Relaxed crystal structures

Li4WO5 (I4), relaxed in HSE06:
{"group": "I4", "cell": {"a": 6.603, "c": 4.092}, "sites": [["Li", "8c", 0.1067, 0.3157, 0], ["W", "2a", 0, 0, 0.543], ["O", "2a", 0, 0, 0.9884], ["O", "8c", 0.0853, 0.27, 0.4878]]}

WMoO6 (Amm2), relaxed in HSE06:
{"group": "Amm2", "cell": {"a": 7.32, "b": 5.513, "c": 5.561}, "sites": [["W", "2a", 0, 0, 0], ["Mo", "2b", 0.5, 0, 0.1524], ["O", "4c", 0.2514, 0, 0.0708], ["O", "4d", 0, 0.244, 0.7984], ["O", "4e", 0.5, 0.2417, 0.3444]]}

Li4WO5 (P-1), relaxed in HSE06:
{"group": "P-1", "cell": {"a": 5.06, "b": 5.114, "c": 7.695, "alpha": 108.25, "beta": 101.78, "gamma": 101.61}, "sites": [["Li", "1a", 0, 0, 0], ["Li", "1f", 0.5, 0, 0.5], ["Li", "2i", 0.0716, 0.1937, 0.699], ["Li", "2i", 0.1944, 0.3818, 0.3882], ["Li", "2i", 0.2787, 0.5994, 0.0992], ["W", "2i", 0.3918, 0.78, 0.7826], ["O", "2i", 0.0749, 0.6094, 0.845], ["O", "2i", 0.1677, 0.8139, 0.5745], ["O", "2i", 0.2791, 0.0107, 0.2491], ["O", "2i", 0.3694, 0.1724, 0.9583], ["O", "2i", 0.4494, 0.436, 0.6659]]}
